Relaxed structures: I4/mmm VNi3(101) on P-3m1 Pr2O3(0001)

4 cells of VNi3(101) on 4 of Pr2O3(0001), with [010] along [1-100]; the film is strained by −1.9% and −3.5% in the plane and +3.0% along its normal. The learned potential PET-MAD placed the film on the substrate, for up to three pairs of terminations. DFT then relaxed up to 6 Å on each side of the interface, with the rest of the substrate held and the rest of the film rigid, and the same atoms of each slab alone.

The interface (48 Ni, 36 O, 24 Pr and 16 V atoms), relaxed in r2SCAN+rVV10:
124
Lattice="0 6.7234 0 -7.7636 0 0 0 0 44.8" pbc="T T F"
O -3.883 2.239 7.203
O -0.001 2.239 7.203
O -5.823 5.6 7.203
O -1.942 5.6 7.203
Pr -5.825 1.116 7.86
Pr -1.943 1.116 7.86
Pr -3.884 4.478 7.86
Pr -0.002 4.478 7.86
O -7.761 0.006 9.413
O -3.879 0.006 9.413
O -5.82 3.368 9.413
O -1.938 3.368 9.413
Pr -3.884 2.24 10.928
Pr -0.002 2.24 10.928
Pr -5.825 5.601 10.928
Pr -1.943 5.601 10.928
O -5.821 1.121 11.611
O -1.939 1.121 11.611
O -7.762 4.483 11.611
O -3.88 4.483 11.611
O -3.882 2.241 13.402
O 0 2.241 13.402
O -5.823 5.603 13.402
O -1.941 5.603 13.402
Pr -5.823 1.121 14.051
Pr -1.941 1.121 14.051
Pr -3.882 4.482 14.051
Pr 0 4.482 14.051
O -3.882 0 15.538
O 0 0 15.538
O -5.823 3.362 15.538
O -1.941 3.362 15.538
Pr -3.882 2.241 17.026
Pr 0 2.241 17.026
Pr -5.823 5.603 17.026
Pr -1.941 5.603 17.026
O -5.823 1.121 17.675
O -1.941 1.121 17.675
O -3.882 4.482 17.675
O 0 4.482 17.675
O -3.849 2.276 19.379
O -0.03 2.223 19.502
O -5.843 5.599 19.484
O -1.921 5.591 19.451
Pr -2.005 1.095 20.147
Pr -5.767 1.176 20.056
Pr -3.862 4.486 20.083
Pr -0.025 4.461 20.132
O -4.021 0.22 21.5
O -5.63 3.34 21.534
O -1.923 3.211 21.711
O -0.082 6.546 21.826
Pr -5.659 5.614 22.853
Pr -0.138 2.029 23.095
Pr -3.995 2.343 23.144
O -3.665 4.762 23.727
Pr -1.465 5.5 23.726
O -5.917 1 23.814
O -7.252 4.11 23.769
O -2.109 1.119 23.934
V -6.169 0.507 25.605
V -6.711 3.943 25.564
V -4.037 4.932 25.57
V -2.237 1.684 25.717
Ni -4.187 2.887 26.085
Ni -0.074 5.653 26.316
Ni -0.132 1.977 26.372
Ni -4.115 0.355 26.561
Ni -1.883 3.876 26.747
Ni -1.827 0.152 27.224
Ni -5.678 5.328 27.306
Ni -5.741 2.005 27.411
Ni -7.329 3.727 28.004
Ni -7.281 0.33 28.139
Ni -3.321 2.016 28.1
Ni -3.396 5.285 28.065
V -1.069 2.012 28.769
V -4.943 0.318 28.912
V -4.913 3.686 28.873
V -1.058 5.299 28.858
Ni -2.589 0.303 29.663
Ni -6.508 2.027 29.702
Ni -2.594 3.671 29.678
Ni -6.485 5.342 29.679
Ni -0.287 0.318 30.474
Ni -4.163 1.997 30.48
Ni -0.293 3.679 30.473
Ni -4.159 5.349 30.487
Ni -5.723 0.316 31.295
Ni -1.841 1.997 31.295
Ni -5.723 3.678 31.295
Ni -1.841 5.358 31.295
V -3.399 0.316 32.096
V -7.281 1.996 32.096
V -3.399 3.677 32.096
V -7.281 5.358 32.096
Ni -1.066 0.315 32.87
Ni -4.948 1.996 32.87
Ni -1.066 3.677 32.87
Ni -4.948 5.358 32.87
Ni -6.515 0.316 33.68
Ni -2.633 1.997 33.68
Ni -6.515 3.678 33.68
Ni -2.633 5.359 33.68
Ni -4.196 0.316 34.453
Ni -0.315 1.997 34.453
Ni -4.196 3.678 34.453
Ni -0.315 5.358 34.453
V -1.855 0.316 35.337
V -5.736 1.996 35.337
V -1.855 3.677 35.337
V -5.736 5.358 35.337
Ni -7.308 0.315 36.039
Ni -3.426 1.996 36.039
Ni -7.308 3.677 36.039
Ni -3.426 5.358 36.039
Ni -4.972 0.316 36.883
Ni -1.09 1.997 36.883
Ni -4.972 3.678 36.883
Ni -1.09 5.359 36.883
Ni -2.65 0.316 37.52
Ni -6.532 1.997 37.52
Ni -2.65 3.678 37.52
Ni -6.532 5.359 37.52

The strained slab of I4/mmm VNi3(101) alone (48 Ni and 16 V atoms), relaxed in r2SCAN+rVV10:
64
Lattice="0 6.7234 0 -7.7636 0 0 0 0 25.6" pbc="T T F"
V -6.526 0.338 6.936
V -2.644 2.019 6.936
V -6.526 3.7 6.936
V -2.644 5.381 6.936
Ni -4.125 0.338 7.527
Ni -0.243 2.019 7.527
Ni -4.125 3.7 7.527
Ni -0.243 5.381 7.527
Ni -1.802 0.338 8.35
Ni -5.684 2.019 8.35
Ni -1.802 3.7 8.35
Ni -5.684 5.381 8.35
Ni -7.268 0.338 9.181
Ni -3.386 2.019 9.181
Ni -7.268 3.7 9.181
Ni -3.386 5.381 9.181
V -4.939 0.338 10.015
V -1.058 2.019 10.015
V -4.939 3.7 10.015
V -1.058 5.381 10.015
Ni -2.609 0.338 10.791
Ni -6.491 2.019 10.791
Ni -2.609 3.7 10.791
Ni -6.491 5.381 10.791
Ni -0.292 0.338 11.588
Ni -4.174 2.019 11.588
Ni -0.292 3.7 11.588
Ni -4.174 5.381 11.588
Ni -5.73 0.338 12.417
Ni -1.849 2.019 12.417
Ni -5.73 3.7 12.417
Ni -1.849 5.381 12.417
V -3.406 0.338 13.218
V -7.288 2.019 13.218
V -3.406 3.7 13.218
V -7.288 5.381 13.218
Ni -1.074 0.338 13.992
Ni -4.955 2.018 13.992
Ni -1.074 3.699 13.992
Ni -4.955 5.38 13.992
Ni -6.522 0.339 14.802
Ni -2.641 2.019 14.802
Ni -6.522 3.7 14.802
Ni -2.641 5.381 14.802
Ni -4.204 0.338 15.575
Ni -0.322 2.019 15.575
Ni -4.204 3.7 15.575
Ni -0.322 5.381 15.575
V -1.862 0.338 16.46
V -5.744 2.019 16.46
V -1.862 3.7 16.46
V -5.744 5.381 16.46
Ni -7.316 0.337 17.161
Ni -3.434 2.018 17.161
Ni -7.316 3.699 17.161
Ni -3.434 5.38 17.161
Ni -4.979 0.339 18.005
Ni -1.097 2.02 18.005
Ni -4.979 3.7 18.005
Ni -1.097 5.381 18.005
Ni -2.657 0.339 18.642
Ni -6.539 2.02 18.642
Ni -2.657 3.7 18.642
Ni -6.539 5.381 18.642

The interface (48 Ni, 36 O, 24 Pr and 16 V atoms), relaxed in r2SCAN+rVV10:
124
Lattice="0 6.7234 0 -7.7636 0 0 0 0 44.8" pbc="T T F"
O -3.883 2.239 7.282
O -0.001 2.239 7.282
O -5.823 5.6 7.282
O -1.942 5.6 7.282
Pr -5.825 1.116 7.939
Pr -1.943 1.116 7.939
Pr -3.884 4.478 7.939
Pr -0.002 4.478 7.939
O -7.761 0.006 9.492
O -3.879 0.006 9.492
O -5.82 3.368 9.492
O -1.938 3.368 9.492
Pr -3.884 2.24 11.006
Pr -0.002 2.24 11.006
Pr -5.825 5.601 11.006
Pr -1.943 5.601 11.006
O -5.821 1.121 11.689
O -1.939 1.121 11.689
O -7.762 4.483 11.689
O -3.88 4.483 11.689
O -3.882 2.241 13.481
O 0 2.241 13.481
O -5.823 5.603 13.481
O -1.941 5.603 13.481
Pr -5.823 1.121 14.13
Pr -1.941 1.121 14.13
Pr -3.882 4.482 14.13
Pr 0 4.482 14.13
O -3.882 0 15.617
O 0 0 15.617
O -5.823 3.362 15.617
O -1.941 3.362 15.617
Pr -3.882 2.241 17.104
Pr 0 2.241 17.104
Pr -5.823 5.603 17.104
Pr -1.941 5.603 17.104
O -5.823 1.121 17.753
O -1.941 1.121 17.753
O -3.882 4.482 17.753
O 0 4.482 17.753
O -3.848 2.253 19.508
O -0.022 2.269 19.451
O -5.805 5.599 19.547
O -1.978 5.566 19.644
Pr -1.91 1.128 20.183
Pr -5.83 1.169 20.156
Pr -3.942 4.418 20.235
Pr -7.736 4.472 20.174
O -5.984 3.289 21.514
O -7.625 0.274 21.665
O -3.876 0.137 21.824
O -1.882 3.113 21.804
Pr -7.629 2.354 23.059
Pr -2.174 5.487 23.185
Pr -5.887 5.77 23.202
Pr -3.59 2.033 23.408
O -4.114 4.254 23.403
O -0.068 4.672 23.515
O -1.621 0.931 24.272
O -5.704 1.26 24.262
Ni -4.364 4.062 25.342
Ni -0.432 5.026 25.412
Ni -4.542 0.109 25.52
Ni -0.758 2.097 25.607
V -2.072 0.203 26.036
V -5.989 1.973 26.045
V -2.176 3.761 26.411
V -6.052 5.25 26.505
Ni -3.592 1.934 26.863
Ni -7.492 0.331 26.973
Ni -7.509 3.545 27.133
Ni -3.642 5.405 27.147
Ni -5.135 3.551 27.785
Ni -1.244 5.386 27.805
Ni -5.23 0.381 27.853
Ni -1.367 1.914 27.907
Ni -2.894 0.301 28.69
Ni -6.77 1.956 28.713
Ni -2.869 3.651 28.709
Ni -6.74 5.319 28.736
V -0.535 0.289 29.504
V -4.407 1.967 29.502
V -0.545 3.629 29.49
V -4.42 5.34 29.483
Ni -5.954 0.289 30.292
Ni -2.079 1.965 30.297
Ni -5.95 3.64 30.277
Ni -2.073 5.333 30.269
Ni -3.637 0.285 31.109
Ni -7.519 1.966 31.109
Ni -3.637 3.647 31.109
Ni -7.519 5.328 31.109
Ni -1.327 0.285 31.917
Ni -5.209 1.966 31.917
Ni -1.327 3.647 31.917
Ni -5.209 5.328 31.917
V -6.756 0.285 32.705
V -2.874 1.966 32.705
V -6.756 3.646 32.705
V -2.874 5.327 32.705
Ni -4.425 0.285 33.5
Ni -0.543 1.965 33.5
Ni -4.425 3.646 33.5
Ni -0.543 5.327 33.5
Ni -2.102 0.285 34.288
Ni -5.983 1.966 34.288
Ni -2.102 3.647 34.288
Ni -5.983 5.327 34.288
Ni -7.543 0.285 35.071
Ni -3.661 1.966 35.071
Ni -7.543 3.647 35.071
Ni -3.661 5.327 35.071
V -5.215 0.285 35.972
V -1.333 1.966 35.972
V -5.215 3.647 35.972
V -1.333 5.328 35.972
Ni -2.856 0.284 36.622
Ni -6.738 1.965 36.622
Ni -2.856 3.646 36.622
Ni -6.738 5.327 36.622
Ni -0.529 0.285 37.444
Ni -4.411 1.966 37.444
Ni -0.529 3.647 37.444
Ni -4.411 5.327 37.444

The strained slab of I4/mmm VNi3(101) alone (48 Ni and 16 V atoms), relaxed in r2SCAN+rVV10:
64
Lattice="0 6.7234 0 -7.7636 0 0 0 0 25.6" pbc="T T F"
Ni -4.509 0.291 6.824
Ni -0.627 1.972 6.824
Ni -4.509 3.651 6.824
Ni -0.627 5.332 6.824
V -2.156 0.291 7.609
V -6.038 1.972 7.609
V -2.156 3.652 7.61
V -6.038 5.332 7.609
Ni -7.551 0.29 8.326
Ni -3.67 1.971 8.328
Ni -7.552 3.652 8.328
Ni -3.67 5.333 8.327
Ni -5.249 0.29 9.16
Ni -1.367 1.971 9.161
Ni -5.249 3.652 9.161
Ni -1.367 5.333 9.16
Ni -2.929 0.29 9.982
Ni -6.811 1.971 9.981
Ni -2.929 3.652 9.982
Ni -6.811 5.333 9.981
V -0.585 0.29 10.789
V -4.466 1.971 10.789
V -0.585 3.652 10.789
V -4.466 5.333 10.789
Ni -6.012 0.29 11.573
Ni -2.131 1.971 11.573
Ni -6.012 3.652 11.573
Ni -2.131 5.333 11.573
Ni -3.695 0.29 12.395
Ni -7.577 1.971 12.395
Ni -3.695 3.652 12.395
Ni -7.577 5.333 12.395
Ni -1.385 0.29 13.203
Ni -5.267 1.971 13.203
Ni -1.385 3.652 13.203
Ni -5.267 5.333 13.203
V -6.814 0.29 13.991
V -2.932 1.971 13.991
V -6.814 3.652 13.991
V -2.932 5.333 13.991
Ni -4.483 0.29 14.786
Ni -0.601 1.971 14.786
Ni -4.483 3.652 14.786
Ni -0.601 5.333 14.786
Ni -2.159 0.29 15.575
Ni -6.041 1.971 15.575
Ni -2.159 3.652 15.575
Ni -6.041 5.333 15.575
Ni -7.601 0.29 16.358
Ni -3.719 1.971 16.358
Ni -7.601 3.652 16.358
Ni -3.719 5.333 16.358
V -5.273 0.291 17.259
V -1.391 1.972 17.259
V -5.273 3.652 17.259
V -1.391 5.333 17.259
Ni -2.914 0.289 17.909
Ni -6.796 1.97 17.909
Ni -2.914 3.651 17.909
Ni -6.796 5.332 17.909
Ni -0.587 0.29 18.73
Ni -4.469 1.971 18.73
Ni -0.587 3.652 18.73
Ni -4.469 5.333 18.73

The interface (48 Ni, 36 O, 24 Pr and 16 V atoms), relaxed in r2SCAN+rVV10:
124
Lattice="0 6.7234 0 -7.7636 0 0 0 0 44.8" pbc="T T F"
O -3.883 2.239 7.249
O -0.001 2.239 7.249
O -5.823 5.6 7.249
O -1.942 5.6 7.249
Pr -5.825 1.116 7.905
Pr -1.943 1.116 7.905
Pr -3.884 4.478 7.905
Pr -0.002 4.478 7.905
O -7.761 0.006 9.459
O -3.879 0.006 9.459
O -5.82 3.368 9.459
O -1.938 3.368 9.459
Pr -3.884 2.24 10.973
Pr -0.002 2.24 10.973
Pr -5.825 5.601 10.973
Pr -1.943 5.601 10.973
O -5.821 1.121 11.656
O -1.939 1.121 11.656
O -7.762 4.483 11.656
O -3.88 4.483 11.656
O -3.882 2.241 13.447
O 0 2.241 13.447
O -5.823 5.603 13.447
O -1.941 5.603 13.447
Pr -5.823 1.121 14.096
Pr -1.941 1.121 14.096
Pr -3.882 4.482 14.096
Pr 0 4.482 14.096
O -3.882 0 15.584
O 0 0 15.584
O -5.823 3.362 15.584
O -1.941 3.362 15.584
Pr -3.882 2.241 17.071
Pr 0 2.241 17.071
Pr -5.823 5.603 17.071
Pr -1.941 5.603 17.071
O -5.823 1.121 17.72
O -1.941 1.121 17.72
O -3.882 4.482 17.72
O 0 4.482 17.72
O -3.877 2.225 19.465
O -0.029 2.256 19.546
O -5.852 5.636 19.454
O -1.902 5.589 19.486
Pr -5.818 1.145 20.134
Pr -3.89 4.495 20.109
Pr -1.969 1.077 20.159
Pr -7.721 4.501 20.159
O -4.005 6.674 21.539
O -5.593 3.517 21.57
O -0.123 6.692 21.693
O -2.062 3.352 21.774
Pr -5.67 5.698 23.08
Pr -4.095 2.337 23.167
Pr -1.79 5.404 23.196
Pr -0.399 2.14 23.296
O -6.051 1.239 23.639
O -7.504 4.412 23.617
O -2.34 0.873 23.691
O -3.859 4.503 24.157
Ni -2.759 0.289 25.429
Ni -7.005 4.928 25.42
Ni -6.484 1.574 25.46
Ni -2.734 3.465 25.469
Ni -4.421 5.095 26.049
Ni -0.461 0.077 26.281
Ni -0.496 3.188 26.271
Ni -4.325 1.754 26.368
V -5.877 3.405 26.945
V -1.938 5.07 26.917
V -1.999 1.718 27.023
V -5.884 6.68 26.958
Ni -7.329 1.685 27.831
Ni -7.425 5.031 27.815
Ni -3.499 6.676 27.751
Ni -3.519 3.438 27.852
Ni -1.185 0.011 28.648
Ni -5.072 5.071 28.585
Ni -5.049 1.679 28.658
Ni -1.186 3.378 28.663
Ni -6.629 0.002 29.436
Ni -2.755 1.685 29.434
Ni -6.617 3.382 29.427
Ni -2.755 5.073 29.442
V -4.295 0.012 30.216
V -0.407 1.695 30.215
V -4.292 3.376 30.212
V -0.416 5.059 30.229
Ni -1.953 0.016 31.036
Ni -5.835 1.696 31.036
Ni -1.953 3.377 31.036
Ni -5.834 5.058 31.036
Ni -7.408 0.016 31.849
Ni -3.526 1.697 31.849
Ni -7.408 3.378 31.849
Ni -3.526 5.059 31.849
Ni -5.089 0.016 32.64
Ni -1.207 1.696 32.64
Ni -5.089 3.377 32.64
Ni -1.207 5.058 32.64
V -2.758 0.016 33.422
V -6.64 1.697 33.422
V -2.758 3.378 33.422
V -6.64 5.059 33.422
Ni -0.423 0.015 34.233
Ni -4.304 1.696 34.233
Ni -0.423 3.377 34.233
Ni -4.304 5.058 34.233
Ni -5.859 0.017 35.045
Ni -1.977 1.697 35.045
Ni -5.859 3.378 35.045
Ni -1.977 5.059 35.045
Ni -3.55 0.016 35.86
Ni -7.432 1.697 35.86
Ni -3.55 3.378 35.86
Ni -7.432 5.058 35.86
V -1.202 0.016 36.617
V -5.084 1.697 36.617
V -1.202 3.378 36.617
V -5.084 5.059 36.617
Ni -6.592 0.015 37.367
Ni -2.71 1.696 37.367
Ni -6.592 3.376 37.367
Ni -2.71 5.057 37.367

The strained slab of I4/mmm VNi3(101) alone (48 Ni and 16 V atoms), relaxed in r2SCAN+rVV10:
64
Lattice="0 6.7234 0 -7.7636 0 0 0 0 25.6" pbc="T T F"
Ni -2.916 0.141 6.822
Ni -6.797 1.821 6.822
Ni -2.916 3.502 6.822
Ni -6.797 5.183 6.822
Ni -0.602 0.14 7.649
Ni -4.483 1.821 7.649
Ni -0.602 3.502 7.649
Ni -4.483 5.183 7.649
V -6.001 0.141 8.295
V -2.119 1.821 8.295
V -6.001 3.502 8.295
V -2.119 5.183 8.295
Ni -3.663 0.14 9.205
Ni -7.545 1.821 9.205
Ni -3.663 3.502 9.205
Ni -7.545 5.183 9.205
Ni -1.342 0.14 10.005
Ni -5.224 1.821 10.005
Ni -1.342 3.502 10.005
Ni -5.224 5.183 10.005
Ni -6.782 0.141 10.798
Ni -2.901 1.821 10.798
Ni -6.782 3.502 10.798
Ni -2.901 5.183 10.798
V -4.442 0.141 11.576
V -0.56 1.821 11.576
V -4.442 3.502 11.576
V -0.56 5.183 11.576
Ni -2.105 0.14 12.399
Ni -5.987 1.821 12.399
Ni -2.105 3.502 12.399
Ni -5.987 5.183 12.399
Ni -7.56 0.141 13.211
Ni -3.678 1.822 13.211
Ni -7.56 3.503 13.211
Ni -3.678 5.184 13.211
Ni -5.241 0.14 14.002
Ni -1.359 1.821 14.002
Ni -5.241 3.502 14.002
Ni -1.359 5.183 14.002
V -2.911 0.141 14.785
V -6.793 1.822 14.785
V -2.911 3.502 14.785
V -6.793 5.183 14.785
Ni -0.575 0.14 15.595
Ni -4.457 1.821 15.595
Ni -0.575 3.502 15.595
Ni -4.457 5.183 15.595
Ni -6.011 0.141 16.408
Ni -2.13 1.822 16.408
Ni -6.011 3.503 16.408
Ni -2.13 5.184 16.408
Ni -3.703 0.141 17.222
Ni -7.584 1.821 17.222
Ni -3.703 3.502 17.222
Ni -7.584 5.183 17.222
V -1.355 0.141 17.98
V -5.237 1.821 17.98
V -1.355 3.502 17.98
V -5.237 5.183 17.98
Ni -6.744 0.139 18.73
Ni -2.862 1.82 18.73
Ni -6.744 3.501 18.73
Ni -2.862 5.182 18.73
